Relaxed structures from a DFT study of an adlayer of acac on Ru(10-15)

They can include metastable forms and reference structures, such as a clean host or a free molecule. Learned potentials proposed many of the starting structures, and made any amorphous part.

A slab (C10H14O4Ru100), relaxed in rev-vdW-DF2 with the first 50 atoms held:
128
Lattice="14.2115 0 0 -6.4626 11.9131 0 0 0 27.5" pbc="T T F"
Ru 7.378 0.919 6
Ru 6.086 3.301 6
Ru 4.793 5.684 6
Ru 3.501 8.067 6
Ru 2.208 10.449 6
Ru 0.273 0.148 6.134
Ru -1.02 2.53 6.134
Ru -2.312 4.913 6.134
Ru -3.605 7.296 6.134
Ru -4.897 9.678 6.134
Ru 4.793 1.058 6.803
Ru 3.501 3.441 6.803
Ru 2.208 5.824 6.803
Ru 0.916 8.206 6.803
Ru -0.377 10.589 6.803
Ru 11.899 0.287 6.937
Ru 10.607 2.67 6.937
Ru 9.314 5.053 6.937
Ru 8.022 7.435 6.937
Ru 6.729 9.818 6.937
Ru 2.208 1.198 7.607
Ru 0.916 3.581 7.607
Ru -0.377 5.963 7.607
Ru -1.669 8.346 7.607
Ru -2.962 10.729 7.607
Ru 9.314 0.427 7.741
Ru 8.022 2.81 7.741
Ru 6.729 5.192 7.741
Ru 5.437 7.575 7.741
Ru 4.144 9.957 7.741
Ru -0.377 1.338 8.41
Ru -1.669 3.72 8.41
Ru -2.962 6.103 8.41
Ru -4.254 8.485 8.41
Ru -5.547 10.868 8.41
Ru 6.729 0.567 8.544
Ru 5.437 2.949 8.544
Ru 4.144 5.332 8.544
Ru 2.852 7.714 8.544
Ru 1.559 10.097 8.544
Ru 11.25 1.477 9.214
Ru 9.957 3.86 9.214
Ru 8.665 6.242 9.214
Ru 7.372 8.625 9.214
Ru 6.08 11.008 9.214
Ru 4.144 0.706 9.348
Ru 2.852 3.089 9.348
Ru 1.559 5.471 9.348
Ru 0.267 7.854 9.348
Ru -1.026 10.237 9.348
Ru 8.673 1.622 10.027
Ru 7.373 4.003 10.02
Ru 6.089 6.386 10.011
Ru 4.793 8.766 10.019
Ru 3.509 11.153 10.023
Ru 1.57 0.85 10.121
Ru 0.275 3.232 10.12
Ru -1.015 5.615 10.118
Ru -2.303 7.998 10.117
Ru -3.6 10.379 10.116
Ru 6.07 1.755 10.772
Ru 4.789 4.134 10.795
Ru 3.493 6.522 10.791
Ru 2.203 8.903 10.777
Ru 0.913 11.287 10.77
Ru 13.17 0.973 10.934
Ru 11.876 3.369 10.944
Ru 8.011 10.503 10.944
Ru 10.594 5.755 10.953
Ru 9.305 8.123 10.955
Ru -0.394 9.035 11.643
Ru -1.695 11.427 11.629
Ru 3.492 1.883 11.667
Ru 9.282 3.494 11.726
Ru 2.177 4.264 11.655
Ru 8.002 5.886 11.706
Ru 0.894 6.658 11.66
Ru 6.708 8.263 11.721
Ru 5.41 10.639 11.749
Ru 10.571 1.11 11.751
Ru 0.866 2.016 12.337
Ru -0.437 4.399 12.34
Ru -1.688 6.798 12.328
Ru -2.983 9.172 12.323
Ru -4.301 11.533 12.335
Ru 7.96 1.258 12.464
Ru 6.655 3.587 12.489
Ru 5.39 6.005 12.471
Ru 4.074 8.379 12.477
Ru 2.85 10.774 12.455
Ru 12.583 2.185 13.085
Ru 11.297 4.584 13.118
Ru 8.713 9.359 13.119
Ru 7.409 11.739 13.087
Ru 4.181 3.849 13.229
Ru 2.916 6.175 13.226
Ru 10.026 6.979 13.153
Ru 5.439 1.428 13.33
Ru 1.551 8.537 13.302
Ru 0.319 10.95 13.286
O 10.171 5.456 14.733
O 8.834 7.935 14.734
H 8.946 3.056 15.038
H 6.139 8.201 15.053
H -2.488 10.363 15.071
O 5.317 0.745 15.172
C -0.611 11.406 15.197
O 1.397 8.973 15.301
H 3.822 9.75 15.421
C 1.722 10.238 15.431
C 0.828 11.349 15.396
C 9.194 5.1 15.518
C 8.001 7.314 15.521
H -1.098 9.323 15.545
H 3.496 11.511 15.511
H 7.768 0.407 15.563
C -1.551 10.318 15.647
C 3.153 10.517 15.832
C 9.181 3.666 15.934
C 8.178 5.981 15.917
C 6.797 8.091 15.939
H 10.183 3.36 16.274
H 7.088 9.107 16.25
H 7.418 5.571 16.581
H 8.435 3.464 16.712
H 6.236 7.594 16.739
H -1.796 10.486 16.712
H 3.207 10.472 16.935

A slab (C10H14O4Ru100), relaxed in rev-vdW-DF2 with the first 50 atoms held:
128
Lattice="14.2115 0 0 -6.4626 11.9131 0 0 0 27.5" pbc="T T F"
Ru 7.378 0.919 6
Ru 6.086 3.301 6
Ru 4.793 5.684 6
Ru 3.501 8.067 6
Ru 2.208 10.449 6
Ru 0.273 0.148 6.134
Ru -1.02 2.53 6.134
Ru -2.312 4.913 6.134
Ru -3.605 7.296 6.134
Ru -4.897 9.678 6.134
Ru 4.793 1.058 6.803
Ru 3.501 3.441 6.803
Ru 2.208 5.824 6.803
Ru 0.916 8.206 6.803
Ru -0.377 10.589 6.803
Ru 11.899 0.287 6.937
Ru 10.607 2.67 6.937
Ru 9.314 5.053 6.937
Ru 8.022 7.435 6.937
Ru 6.729 9.818 6.937
Ru 2.208 1.198 7.607
Ru 0.916 3.581 7.607
Ru -0.377 5.963 7.607
Ru -1.669 8.346 7.607
Ru -2.962 10.729 7.607
Ru 9.314 0.427 7.741
Ru 8.022 2.81 7.741
Ru 6.729 5.192 7.741
Ru 5.437 7.575 7.741
Ru 4.144 9.957 7.741
Ru -0.377 1.338 8.41
Ru -1.669 3.72 8.41
Ru -2.962 6.103 8.41
Ru -4.254 8.485 8.41
Ru -5.547 10.868 8.41
Ru 6.729 0.567 8.544
Ru 5.437 2.949 8.544
Ru 4.144 5.332 8.544
Ru 2.852 7.714 8.544
Ru 1.559 10.097 8.544
Ru 11.25 1.477 9.214
Ru 9.957 3.86 9.214
Ru 8.665 6.242 9.214
Ru 7.372 8.625 9.214
Ru 6.08 11.008 9.214
Ru 4.144 0.706 9.348
Ru 2.852 3.089 9.348
Ru 1.559 5.471 9.348
Ru 0.267 7.854 9.348
Ru -1.026 10.237 9.348
Ru 8.682 1.625 10.022
Ru 7.375 4.006 10.021
Ru 6.088 6.388 10.012
Ru 4.794 8.771 10.018
Ru 3.501 11.151 10.025
Ru 1.569 0.849 10.121
Ru 0.275 3.234 10.12
Ru -1.014 5.614 10.118
Ru -2.312 7.996 10.113
Ru -3.601 10.385 10.118
Ru 6.072 1.757 10.782
Ru 4.788 4.137 10.796
Ru 3.493 6.527 10.796
Ru 2.196 8.897 10.787
Ru 0.898 11.29 10.78
Ru 13.169 0.974 10.936
Ru 11.876 3.367 10.947
Ru 8.008 10.506 10.948
Ru 10.593 5.754 10.95
Ru 9.304 8.127 10.952
Ru -0.407 9.013 11.611
Ru -1.693 11.426 11.638
Ru 10.577 1.112 11.749
Ru 3.492 1.887 11.665
Ru 9.286 3.497 11.727
Ru 2.18 4.265 11.657
Ru 8.002 5.887 11.707
Ru 0.902 6.672 11.668
Ru 6.708 8.266 11.721
Ru 5.409 10.641 11.744
Ru 0.868 2.019 12.337
Ru -0.433 4.403 12.339
Ru -1.691 6.792 12.323
Ru -2.987 9.176 12.316
Ru -4.3 11.536 12.338
Ru 7.996 1.256 12.454
Ru 6.661 3.609 12.484
Ru 5.389 6.009 12.471
Ru 4.068 8.391 12.482
Ru 2.775 10.76 12.473
Ru 12.59 2.192 13.088
Ru 11.296 4.585 13.118
Ru 10.02 6.982 13.144
Ru 8.717 9.358 13.12
Ru 7.411 11.745 13.09
Ru 4.188 3.85 13.232
Ru 2.921 6.176 13.231
Ru 5.478 1.437 13.324
Ru 1.63 8.577 13.337
Ru 0.265 10.96 13.269
O 10.201 5.481 14.747
O 8.87 7.959 14.751
H 8.922 3.1 15.025
H -1.222 7.264 15.011
H 6.172 8.231 15.09
O 5.865 0.975 15.203
O 0.944 8.695 15.252
C -0.669 10.511 15.262
H -1.749 10.683 15.294
C 0.14 11.731 15.262
C -0.275 9.156 15.377
C 9.223 5.126 15.534
C 8.039 7.345 15.547
H 8.526 0.718 15.62
C -1.309 8.12 15.705
H -2.333 8.512 15.674
C 9.19 3.687 15.927
C 8.219 6.013 15.947
C 6.84 8.125 15.969
H 1.977 10.894 16.034
C 1.425 11.843 16.044
H 10.19 3.351 16.239
H 7.132 9.143 16.269
H 7.462 5.605 16.616
H 8.454 3.483 16.714
H -1.099 7.731 16.717
H 6.285 7.635 16.777
H 7.651 0.196 17.09

A slab (C15H21O6Ru100), relaxed in rev-vdW-DF2 with the first 50 atoms held:
142
Lattice="14.2115 0 0 -6.4626 11.9131 0 0 0 27.5" pbc="T T F"
Ru 7.378 0.919 6
Ru 6.086 3.301 6
Ru 4.793 5.684 6
Ru 3.501 8.067 6
Ru 2.208 10.449 6
Ru 0.273 0.148 6.134
Ru -1.02 2.53 6.134
Ru -2.312 4.913 6.134
Ru -3.605 7.296 6.134
Ru -4.897 9.678 6.134
Ru 4.793 1.058 6.803
Ru 3.501 3.441 6.803
Ru 2.208 5.824 6.803
Ru 0.916 8.206 6.803
Ru -0.377 10.589 6.803
Ru 11.899 0.287 6.937
Ru 10.607 2.67 6.937
Ru 9.314 5.053 6.937
Ru 8.022 7.435 6.937
Ru 6.729 9.818 6.937
Ru 2.208 1.198 7.607
Ru 0.916 3.581 7.607
Ru -0.377 5.963 7.607
Ru -1.669 8.346 7.607
Ru -2.962 10.729 7.607
Ru 9.314 0.427 7.741
Ru 8.022 2.81 7.741
Ru 6.729 5.192 7.741
Ru 5.437 7.575 7.741
Ru 4.144 9.957 7.741
Ru -0.377 1.338 8.41
Ru -1.669 3.72 8.41
Ru -2.962 6.103 8.41
Ru -4.254 8.485 8.41
Ru -5.547 10.868 8.41
Ru 6.729 0.567 8.544
Ru 5.437 2.949 8.544
Ru 4.144 5.332 8.544
Ru 2.852 7.714 8.544
Ru 1.559 10.097 8.544
Ru 11.25 1.477 9.214
Ru 9.957 3.86 9.214
Ru 8.665 6.242 9.214
Ru 7.372 8.625 9.214
Ru 6.08 11.008 9.214
Ru 4.144 0.706 9.348
Ru 2.852 3.089 9.348
Ru 1.559 5.471 9.348
Ru 0.267 7.854 9.348
Ru -1.026 10.237 9.348
Ru 8.67 1.621 10.023
Ru 7.387 4.007 10.024
Ru 6.082 6.387 10.021
Ru 4.801 8.776 10.014
Ru 3.5 11.147 10.006
Ru 1.572 0.858 10.127
Ru 0.281 3.24 10.13
Ru -1.014 5.619 10.123
Ru -2.303 8 10.114
Ru -3.604 10.377 10.117
Ru 6.068 1.76 10.778
Ru 4.783 4.139 10.777
Ru 3.497 6.521 10.792
Ru 2.205 8.914 10.794
Ru 0.907 11.282 10.787
Ru 13.178 0.978 10.948
Ru 11.888 3.366 10.945
Ru 9.304 8.124 10.945
Ru 10.585 5.753 10.954
Ru 8.005 10.507 10.956
Ru 3.487 1.895 11.631
Ru -1.694 11.396 11.606
Ru 10.568 1.1 11.726
Ru 9.286 3.492 11.729
Ru 2.207 4.269 11.662
Ru 7.991 5.877 11.722
Ru 0.888 6.647 11.654
Ru 6.712 8.263 11.71
Ru -0.392 9.057 11.672
Ru 5.428 10.647 11.734
Ru -0.431 4.449 12.325
Ru -1.69 6.799 12.324
Ru -2.983 9.161 12.321
Ru -4.272 11.504 12.309
Ru 0.885 1.993 12.361
Ru 7.937 1.232 12.474
Ru 6.696 3.639 12.461
Ru 5.367 5.979 12.488
Ru 4.099 8.393 12.467
Ru 2.777 10.777 12.482
Ru 12.554 2.235 13.148
Ru 11.295 4.604 13.114
Ru 8.722 9.328 13.105
Ru 2.895 6.236 13.228
Ru 10.026 6.974 13.152
Ru 1.628 8.559 13.23
Ru 7.45 11.756 13.15
Ru 5.431 1.426 13.273
Ru 4.163 3.822 13.326
Ru 0.335 10.967 13.336
O 0.672 1.349 14.432
O 10.312 5.553 14.798
O 8.875 7.972 14.753
C -0.311 2.207 14.88
H 0.978 3.941 14.863
O 6.409 11.28 14.877
H 6.143 8.014 15.04
H -2.549 9.537 15.007
H 3.755 11.451 15.115
C 4.36 0.879 15.183
H 3.272 1.006 15.167
O 4.336 3.264 15.201
O -0.422 11.043 15.242
C 12.173 0.359 15.325
C 12.615 1.71 15.329
C 5.114 2.134 15.257
C -1.653 11.457 15.354
H 9.53 3.123 15.518
C 0.246 3.452 15.526
C 8.077 7.356 15.577
C 9.426 5.239 15.702
C -2.648 10.39 15.705
H -3.684 10.752 15.696
H 6.918 3.157 15.764
H -0.551 4.17 15.765
H 12.009 2.412 15.903
C 6.812 8.062 15.925
C 4.38 11.904 15.909
H 6.981 1.39 16.063
C 6.347 2.285 16.11
C 8.369 6.076 16.078
H 6.995 9.132 16.105
H 10.312 0.851 16.336
C 9.597 3.886 16.315
H 0.772 3.172 16.456
H -2.402 10.005 16.71
H 4.521 11.13 16.68
H 10.603 3.814 16.759
H 7.672 5.676 16.814
H 6.299 7.602 16.778
H 8.848 3.679 17.088
H 6.044 2.456 17.161

A slab (C15H21O6Ru100), relaxed in rev-vdW-DF2 with the first 50 atoms held:
142
Lattice="14.2115 0 0 -6.4626 11.9131 0 0 0 27.5" pbc="T T F"
Ru 7.378 0.919 6
Ru 6.086 3.301 6
Ru 4.793 5.684 6
Ru 3.501 8.067 6
Ru 2.208 10.449 6
Ru 0.273 0.148 6.134
Ru -1.02 2.53 6.134
Ru -2.312 4.913 6.134
Ru -3.605 7.296 6.134
Ru -4.897 9.678 6.134
Ru 4.793 1.058 6.803
Ru 3.501 3.441 6.803
Ru 2.208 5.824 6.803
Ru 0.916 8.206 6.803
Ru -0.377 10.589 6.803
Ru 11.899 0.287 6.937
Ru 10.607 2.67 6.937
Ru 9.314 5.053 6.937
Ru 8.022 7.435 6.937
Ru 6.729 9.818 6.937
Ru 2.208 1.198 7.607
Ru 0.916 3.581 7.607
Ru -0.377 5.963 7.607
Ru -1.669 8.346 7.607
Ru -2.962 10.729 7.607
Ru 9.314 0.427 7.741
Ru 8.022 2.81 7.741
Ru 6.729 5.192 7.741
Ru 5.437 7.575 7.741
Ru 4.144 9.957 7.741
Ru -0.377 1.338 8.41
Ru -1.669 3.72 8.41
Ru -2.962 6.103 8.41
Ru -4.254 8.485 8.41
Ru -5.547 10.868 8.41
Ru 6.729 0.567 8.544
Ru 5.437 2.949 8.544
Ru 4.144 5.332 8.544
Ru 2.852 7.714 8.544
Ru 1.559 10.097 8.544
Ru 11.25 1.477 9.214
Ru 9.957 3.86 9.214
Ru 8.665 6.242 9.214
Ru 7.372 8.625 9.214
Ru 6.08 11.008 9.214
Ru 4.144 0.706 9.348
Ru 2.852 3.089 9.348
Ru 1.559 5.471 9.348
Ru 0.267 7.854 9.348
Ru -1.026 10.237 9.348
Ru 8.67 1.621 10.023
Ru 7.387 4.007 10.024
Ru 6.082 6.387 10.021
Ru 4.801 8.776 10.014
Ru 3.5 11.147 10.006
Ru 1.572 0.858 10.128
Ru 0.281 3.24 10.13
Ru -1.014 5.619 10.123
Ru -2.302 8 10.114
Ru -3.604 10.377 10.117
Ru 6.068 1.76 10.78
Ru 4.783 4.139 10.777
Ru 3.498 6.521 10.792
Ru 2.206 8.914 10.794
Ru 0.907 11.281 10.786
Ru 13.178 0.979 10.948
Ru 11.888 3.366 10.944
Ru 9.305 8.124 10.945
Ru 10.586 5.754 10.954
Ru 8.005 10.507 10.956
Ru 3.487 1.896 11.632
Ru -1.694 11.397 11.606
Ru 10.567 1.1 11.726
Ru 9.287 3.492 11.729
Ru 2.207 4.269 11.662
Ru 7.992 5.878 11.722
Ru 0.889 6.647 11.655
Ru 6.713 8.263 11.71
Ru -0.391 9.059 11.673
Ru 5.428 10.647 11.734
Ru -0.431 4.449 12.324
Ru -1.689 6.799 12.324
Ru -2.982 9.162 12.321
Ru -4.271 11.505 12.309
Ru 0.885 1.993 12.362
Ru 7.94 1.233 12.473
Ru 6.699 3.639 12.46
Ru 5.368 5.982 12.487
Ru 4.1 8.393 12.467
Ru 2.777 10.777 12.482
Ru 12.554 2.236 13.148
Ru 11.296 4.604 13.115
Ru 8.722 9.329 13.105
Ru 7.45 11.755 13.149
Ru 2.896 6.236 13.228
Ru 10.027 6.973 13.153
Ru 1.628 8.559 13.23
Ru 5.429 1.43 13.273
Ru 4.166 3.824 13.323
Ru 0.338 10.966 13.337
O 0.668 1.344 14.434
O 10.325 5.561 14.803
O 8.883 7.977 14.754
C -0.317 2.201 14.881
H 0.977 3.932 14.873
O 6.4 11.275 14.871
H -2.509 9.571 15
H 6.15 8.001 15.064
H 3.725 11.517 15.096
C 4.401 0.917 15.214
H 3.313 1.049 15.209
O 4.386 3.299 15.204
C 12.168 0.352 15.326
C 12.609 1.704 15.328
C 5.161 2.166 15.259
O -0.385 11.074 15.252
C -1.618 11.491 15.361
C 0.24 3.444 15.531
H 9.596 3.14 15.58
C 8.094 7.366 15.591
H 6.987 3.184 15.703
C 9.457 5.258 15.726
C -2.619 10.425 15.695
H -3.655 10.788 15.668
H -0.555 4.163 15.769
H 12.005 2.405 15.905
C 6.828 8.067 15.941
C 4.374 11.897 15.909
H 7.04 1.421 16.035
C 6.416 2.324 16.08
C 8.399 6.094 16.103
H 7.005 9.141 16.104
H 10.337 0.828 16.399
C 9.648 3.918 16.363
H 0.762 3.161 16.464
H 4.503 11.069 16.622
H -2.391 10.043 16.705
H 10.655 3.872 16.81
H 6.327 7.616 16.806
H 7.714 5.699 16.853
H 6.139 2.519 17.133
H 8.902 3.713 17.139

A slab (C15H21O6Ru100), relaxed in rev-vdW-DF2 with the first 50 atoms held:
142
Lattice="14.2115 0 0 -6.4626 11.9131 0 0 0 27.5" pbc="T T F"
Ru 7.378 0.919 6
Ru 6.086 3.301 6
Ru 4.793 5.684 6
Ru 3.501 8.067 6
Ru 2.208 10.449 6
Ru 0.273 0.148 6.134
Ru -1.02 2.53 6.134
Ru -2.312 4.913 6.134
Ru -3.605 7.296 6.134
Ru -4.897 9.678 6.134
Ru 4.793 1.058 6.803
Ru 3.501 3.441 6.803
Ru 2.208 5.824 6.803
Ru 0.916 8.206 6.803
Ru -0.377 10.589 6.803
Ru 11.899 0.287 6.937
Ru 10.607 2.67 6.937
Ru 9.314 5.053 6.937
Ru 8.022 7.435 6.937
Ru 6.729 9.818 6.937
Ru 2.208 1.198 7.607
Ru 0.916 3.581 7.607
Ru -0.377 5.963 7.607
Ru -1.669 8.346 7.607
Ru -2.962 10.729 7.607
Ru 9.314 0.427 7.741
Ru 8.022 2.81 7.741
Ru 6.729 5.192 7.741
Ru 5.437 7.575 7.741
Ru 4.144 9.957 7.741
Ru -0.377 1.338 8.41
Ru -1.669 3.72 8.41
Ru -2.962 6.103 8.41
Ru -4.254 8.485 8.41
Ru -5.547 10.868 8.41
Ru 6.729 0.567 8.544
Ru 5.437 2.949 8.544
Ru 4.144 5.332 8.544
Ru 2.852 7.714 8.544
Ru 1.559 10.097 8.544
Ru 11.25 1.477 9.214
Ru 9.957 3.86 9.214
Ru 8.665 6.242 9.214
Ru 7.372 8.625 9.214
Ru 6.08 11.008 9.214
Ru 4.144 0.706 9.348
Ru 2.852 3.089 9.348
Ru 1.559 5.471 9.348
Ru 0.267 7.854 9.348
Ru -1.026 10.237 9.348
Ru 8.67 1.621 10.023
Ru 7.387 4.007 10.024
Ru 6.082 6.387 10.021
Ru 4.801 8.776 10.014
Ru 3.5 11.147 10.006
Ru 1.572 0.858 10.128
Ru 0.281 3.24 10.13
Ru -1.014 5.619 10.123
Ru -2.302 8 10.114
Ru -3.604 10.377 10.117
Ru 6.068 1.76 10.78
Ru 4.783 4.139 10.777
Ru 3.497 6.521 10.792
Ru 2.206 8.914 10.794
Ru 0.907 11.281 10.786
Ru 13.178 0.979 10.948
Ru 11.888 3.366 10.944
Ru 9.305 8.124 10.945
Ru 10.586 5.754 10.954
Ru 8.005 10.507 10.956
Ru 3.487 1.896 11.632
Ru -1.694 11.397 11.605
Ru 10.567 1.1 11.726
Ru 9.286 3.492 11.729
Ru 2.207 4.269 11.662
Ru 7.992 5.878 11.722
Ru 0.889 6.648 11.655
Ru 6.713 8.263 11.71
Ru -0.391 9.059 11.674
Ru 5.428 10.647 11.734
Ru -0.431 4.449 12.324
Ru -1.689 6.799 12.324
Ru -2.982 9.162 12.321
Ru -4.271 11.505 12.309
Ru 0.885 1.993 12.362
Ru 7.94 1.233 12.473
Ru 6.699 3.639 12.46
Ru 5.368 5.982 12.487
Ru 4.1 8.394 12.467
Ru 2.777 10.777 12.482
Ru 12.554 2.235 13.148
Ru 11.296 4.604 13.114
Ru 8.722 9.328 13.105
Ru 7.449 11.756 13.149
Ru 2.896 6.236 13.228
Ru 10.027 6.973 13.152
Ru 1.629 8.559 13.23
Ru 5.429 1.43 13.273
Ru 4.166 3.824 13.323
Ru 0.338 10.966 13.337
O 0.668 1.344 14.434
O 10.325 5.56 14.803
O 8.882 7.976 14.753
C -0.317 2.202 14.881
H 0.978 3.932 14.871
O 6.4 11.275 14.871
H -2.504 9.574 14.984
H 6.147 7.989 15.054
H 3.729 11.504 15.103
C 4.401 0.917 15.215
H 3.314 1.048 15.208
O 4.384 3.299 15.205
C 12.168 0.353 15.327
C 12.609 1.705 15.328
C 5.16 2.168 15.259
O -0.38 11.079 15.254
C -1.615 11.493 15.359
C 0.241 3.445 15.531
H 9.597 3.139 15.578
C 8.091 7.363 15.588
H 6.984 3.188 15.703
C 9.456 5.257 15.725
C -2.615 10.423 15.685
H -3.651 10.784 15.66
H -0.554 4.165 15.767
H 12.006 2.405 15.905
C 6.822 8.06 15.933
C 4.376 11.898 15.912
H 7.04 1.425 16.035
C 6.415 2.327 16.08
C 8.397 6.091 16.101
H 6.994 9.136 16.093
H 10.333 0.833 16.39
C 9.647 3.917 16.361
H 0.762 3.162 16.463
H 4.508 11.08 16.636
H -2.386 10.032 16.692
H 10.653 3.871 16.811
H 7.711 5.696 16.849
H 6.32 7.61 16.798
H 6.138 2.521 17.133
H 8.9 3.71 17.136

A slab (C20H28O8Ru100), relaxed in rev-vdW-DF2 with the first 50 atoms held:
156
Lattice="14.2115 0 0 -6.4626 11.9131 0 0 0 27.5" pbc="T T F"
Ru 7.378 0.919 6
Ru 6.086 3.301 6
Ru 4.793 5.684 6
Ru 3.501 8.067 6
Ru 2.208 10.449 6
Ru 0.273 0.148 6.134
Ru -1.02 2.53 6.134
Ru -2.312 4.913 6.134
Ru -3.605 7.296 6.134
Ru -4.897 9.678 6.134
Ru 4.793 1.058 6.803
Ru 3.501 3.441 6.803
Ru 2.208 5.824 6.803
Ru 0.916 8.206 6.803
Ru -0.377 10.589 6.803
Ru 11.899 0.287 6.937
Ru 10.607 2.67 6.937
Ru 9.314 5.053 6.937
Ru 8.022 7.435 6.937
Ru 6.729 9.818 6.937
Ru 2.208 1.198 7.607
Ru 0.916 3.581 7.607
Ru -0.377 5.963 7.607
Ru -1.669 8.346 7.607
Ru -2.962 10.729 7.607
Ru 9.314 0.427 7.741
Ru 8.022 2.81 7.741
Ru 6.729 5.192 7.741
Ru 5.437 7.575 7.741
Ru 4.144 9.957 7.741
Ru -0.377 1.338 8.41
Ru -1.669 3.72 8.41
Ru -2.962 6.103 8.41
Ru -4.254 8.485 8.41
Ru -5.547 10.868 8.41
Ru 6.729 0.567 8.544
Ru 5.437 2.949 8.544
Ru 4.144 5.332 8.544
Ru 2.852 7.714 8.544
Ru 1.559 10.097 8.544
Ru 11.25 1.477 9.214
Ru 9.957 3.86 9.214
Ru 8.665 6.242 9.214
Ru 7.372 8.625 9.214
Ru 6.08 11.008 9.214
Ru 4.144 0.706 9.348
Ru 2.852 3.089 9.348
Ru 1.559 5.471 9.348
Ru 0.267 7.854 9.348
Ru -1.026 10.237 9.348
Ru 8.677 1.622 10.022
Ru 7.384 4.006 10.025
Ru 6.084 6.383 10.003
Ru 4.796 8.772 10.026
Ru 3.505 11.15 10.029
Ru 1.568 0.852 10.125
Ru 0.28 3.236 10.118
Ru -1.009 5.616 10.126
Ru -2.309 8.005 10.133
Ru -3.595 10.383 10.139
Ru 6.088 1.757 10.754
Ru 4.783 4.14 10.787
Ru 3.487 6.516 10.793
Ru 2.2 8.915 10.768
Ru 0.907 11.282 10.783
Ru 11.896 3.355 10.946
Ru 10.597 5.745 10.944
Ru 9.298 8.126 10.947
Ru 8.01 10.516 10.939
Ru 13.174 0.981 10.955
Ru 3.455 1.89 11.61
Ru 0.896 6.631 11.629
Ru -0.416 9.056 11.646
Ru 10.585 1.114 11.722
Ru 9.292 3.492 11.72
Ru 2.201 4.277 11.68
Ru 8.013 5.874 11.726
Ru 6.692 8.242 11.715
Ru 5.418 10.654 11.716
Ru -1.691 11.422 11.65
Ru 0.888 2.031 12.326
Ru -0.393 4.401 12.325
Ru -1.673 6.742 12.316
Ru -4.303 11.592 12.325
Ru 7.992 1.252 12.45
Ru -3.013 9.136 12.385
Ru 6.68 3.627 12.457
Ru 5.409 5.997 12.455
Ru 4.093 8.364 12.507
Ru 2.788 10.787 12.471
Ru 11.302 4.565 13.093
Ru 10.026 6.965 13.137
Ru 8.635 9.362 13.144
Ru 7.419 11.742 13.119
Ru 12.608 2.211 13.177
Ru 5.442 1.402 13.26
Ru 4.196 3.782 13.292
Ru 2.927 6.226 13.306
Ru 1.525 8.587 13.255
Ru 0.275 10.989 13.299
O -3.306 8.425 14.466
O 3.76 7.827 14.605
O 13.002 0.841 14.821
O 11.675 3.338 14.788
O 8.913 6.391 14.8
O 1.719 5.792 14.947
H 6.245 6.527 14.914
C -4.329 9.242 14.906
H -3.111 10.99 14.918
H 8.508 1.762 15.03
H 3.97 10.429 14.993
C 2.756 8.651 15.055
C 6.487 1.002 15.229
O 4.939 3.752 15.248
O 0.354 11.591 15.221
H -0.817 5.7 15.336
C 8.177 7.35 15.253
C 8.591 8.711 15.296
C 5.095 1.304 15.416
C 4.384 2.561 15.372
H 2.388 3.412 15.447
C 1.029 6.776 15.411
H 2.42 1.618 15.454
C 1.471 8.131 15.454
H 4.467 0.439 15.639
C 7.601 1.931 15.639
H 7.295 2.983 15.558
C -3.81 10.475 15.595
C 3.252 9.933 15.671
C 2.929 2.525 15.808
C 6.832 6.94 15.763
H 7.955 9.384 15.872
H 2.422 10.621 15.882
H -4.624 11.164 15.856
C 12.473 0.771 16.003
C 11.275 2.983 15.968
H 9.559 4.253 16.014
C -0.308 6.417 16
H 0.819 8.836 15.976
H -0.948 7.298 16.144
H 6.263 7.767 16.203
H 6.14 10.565 16.166
H 6.937 6.114 16.483
H -3.261 10.19 16.512
C 11.653 1.767 16.556
H 3.779 9.699 16.615
H 7.864 1.711 16.692
C 10.397 3.968 16.671
C 6.349 11.452 16.784
H 2.897 2.541 16.913
H 10.966 4.895 16.858
H -0.149 5.918 16.971
H 7.427 11.45 17.015
H 11.272 1.575 17.558
H 10.015 3.579 17.622
H 5.786 11.387 17.723
